Relaxed structures: Fd-3m Si(111) on R-3m Bi2Te2Se(0001)

4 cells of Si(111) on 3 of Bi2Te2Se(0001), with [1-10] along [10-10]; the film is strained by −2.9% and −2.9% in the plane and +1.6% along its normal. The learned potential PET-MAD placed the film on the substrate, for up to three pairs of terminations. DFT then relaxed up to 6 Å on each side of the interface, with the rest of the substrate held and the rest of the film rigid, and the same atoms of each slab alone.

The interface (Bi18H4Se9Si64Te18), relaxed in r2SCAN+rVV10:
113
Lattice="0 7.4588 0 -6.4595 -3.7294 0 0 0 69.12" pbc="T T F"
Te -6.451 -3.725 7.095
Te -4.298 0.005 7.095
Te -2.145 3.734 7.095
Bi -4.3 -2.481 8.85
Bi -6.453 1.248 8.85
Bi -2.147 1.248 8.85
Se -6.455 -1.24 10.701
Se -2.148 -1.24 10.701
Se -4.302 2.49 10.701
Bi -4.306 0 12.537
Bi 0 0 12.537
Bi -2.153 3.729 12.537
Te -4.306 -2.486 14.296
Te -2.153 1.243 14.296
Te 0 4.973 14.296
Te -2.153 -1.243 17.4
Te -4.306 2.486 17.4
Te 0 2.486 17.4
Bi -4.306 0 19.159
Bi 0 0 19.159
Bi -2.153 3.729 19.159
Se -4.306 -2.486 21.005
Se -2.153 1.243 21.005
Se 0 4.973 21.005
Bi -2.153 -1.243 22.852
Bi -4.306 2.486 22.852
Bi 0 2.486 22.852
Te -4.306 0 24.611
Te 0 0 24.611
Te -2.153 3.729 24.611
Te -4.306 -2.486 27.715
Te -2.153 1.243 27.715
Te 0 4.972 27.715
Bi -2.153 -1.243 29.474
Bi -4.306 2.486 29.474
Bi 0 2.486 29.474
Se -2.157 3.732 31.299
Se -4.303 -0.002 31.444
Se -0.004 -0.002 31.353
Bi -4.314 -2.487 33.159
Bi -2.146 1.234 33.165
Bi -0.006 4.98 33.161
Te -6.373 -1.271 35.031
Te -2.175 -1.155 35.033
Te -4.381 2.429 35.032
Si -2.146 3.746 37.226
Si -5.471 -1.837 37.564
Si -2.105 -0.07 37.56
Si -5.315 1.955 37.564
Si -4.295 0.014 38.26
Si -1.183 1.929 38.301
Si -4.202 3.821 38.3
Si -1.052 5.489 38.299
Si -4.298 0.013 40.63
Si -1.105 1.857 40.647
Si -4.299 3.786 40.647
Si -1.029 5.588 40.646
Si -6.451 -3.714 41.473
Si -3.191 -1.833 41.473
Si -6.45 -0.02 41.474
Si -3.252 1.894 41.474
Si -6.451 -3.716 43.823
Si -3.222 -1.851 43.823
Si -6.451 0.014 43.823
Si -3.222 1.878 43.823
Si -5.374 -1.851 44.659
Si -2.144 0.013 44.659
Si -5.374 1.878 44.659
Si -2.144 3.743 44.659
Si -5.375 -1.851 47.008
Si -2.145 0.014 47.008
Si -5.375 1.878 47.008
Si -2.145 3.743 47.008
Si -4.298 0.013 47.844
Si -1.068 1.878 47.844
Si -4.298 3.743 47.844
Si -1.068 5.607 47.844
Si -4.298 0.014 50.194
Si -1.069 1.878 50.194
Si -4.298 3.743 50.194
Si -1.069 5.608 50.194
Si -6.451 -3.716 51.03
Si -3.221 -1.851 51.03
Si -6.451 0.013 51.03
Si -3.221 1.878 51.03
Si -6.451 -3.716 53.379
Si -3.222 -1.851 53.379
Si -6.451 0.014 53.379
Si -3.222 1.878 53.379
Si -5.374 -1.851 54.215
Si -2.144 0.013 54.215
Si -5.374 1.878 54.215
Si -2.144 3.743 54.215
Si -5.375 -1.853 56.558
Si -2.145 0.012 56.558
Si -5.375 1.876 56.558
Si -2.145 3.741 56.558
Si -4.298 0.012 57.39
Si -1.068 1.877 57.39
Si -4.298 3.742 57.39
Si -1.068 5.606 57.39
Si -4.304 0.013 59.733
Si -1.074 1.877 59.733
Si -4.304 3.742 59.733
Si -1.074 5.607 59.733
Si -6.457 -3.717 60.541
Si -3.227 -1.852 60.541
Si -6.457 0.013 60.541
Si -3.227 1.877 60.541
H -6.456 -3.714 62.034
H -3.226 -1.849 62.034
H -6.456 0.015 62.034
H -3.226 1.88 62.034

The strained slab of Fd-3m Si(111) alone (H4Si64), relaxed in r2SCAN+rVV10:
68
Lattice="0 7.4588 0 -6.4595 -3.7294 0 0 0 38.4" pbc="T T F"
Si -2.147 3.736 6.585
Si -5.414 -1.909 7.491
Si -2.087 0.009 7.468
Si -5.413 1.924 7.53
Si -4.298 0.005 7.872
Si -1.177 2.046 7.891
Si -4.101 3.741 7.885
Si -1.182 5.429 7.889
Si -4.308 0.013 10.273
Si -1.082 1.886 10.255
Si -4.295 3.742 10.253
Si -1.082 5.597 10.256
Si -3.229 -1.854 11.103
Si 0 0.013 11.063
Si -3.229 1.879 11.102
Si -0.004 3.742 11.104
Si -3.232 -1.856 13.446
Si -0.002 0.008 13.446
Si -3.232 1.873 13.446
Si -0.002 3.738 13.446
Si -5.384 -1.857 14.282
Si -2.155 0.008 14.282
Si -5.384 1.873 14.282
Si -2.155 3.737 14.282
Si -5.385 -1.856 16.631
Si -2.155 0.008 16.631
Si -5.385 1.873 16.631
Si -2.155 3.738 16.631
Si -4.308 0.008 17.467
Si -1.078 1.873 17.467
Si -4.308 3.737 17.467
Si -1.078 5.602 17.467
Si -4.308 0.008 19.817
Si -1.079 1.873 19.817
Si -4.308 3.738 19.817
Si -1.079 5.602 19.817
Si -3.231 -1.857 20.653
Si -0.002 0.008 20.653
Si -3.231 1.873 20.653
Si -0.002 3.737 20.653
Si -3.232 -1.856 23.002
Si -0.002 0.008 23.002
Si -3.232 1.873 23.002
Si -0.002 3.738 23.002
Si -5.384 -1.857 23.838
Si -2.155 0.008 23.838
Si -5.384 1.873 23.838
Si -2.155 3.737 23.838
Si -5.385 -1.858 26.181
Si -2.155 0.006 26.181
Si -5.385 1.871 26.181
Si -2.155 3.736 26.181
Si -4.308 0.007 27.013
Si -1.078 1.872 27.013
Si -4.308 3.737 27.013
Si -1.078 5.601 27.013
Si -4.314 0.007 29.356
Si -1.085 1.872 29.356
Si -4.314 3.737 29.356
Si -1.085 5.601 29.356
Si -3.237 -1.857 30.164
Si -0.008 0.007 30.164
Si -3.237 1.872 30.164
Si -0.008 3.737 30.164
H -3.236 -1.855 31.657
H -0.007 0.01 31.657
H -3.236 1.875 31.657
H -0.007 3.739 31.657
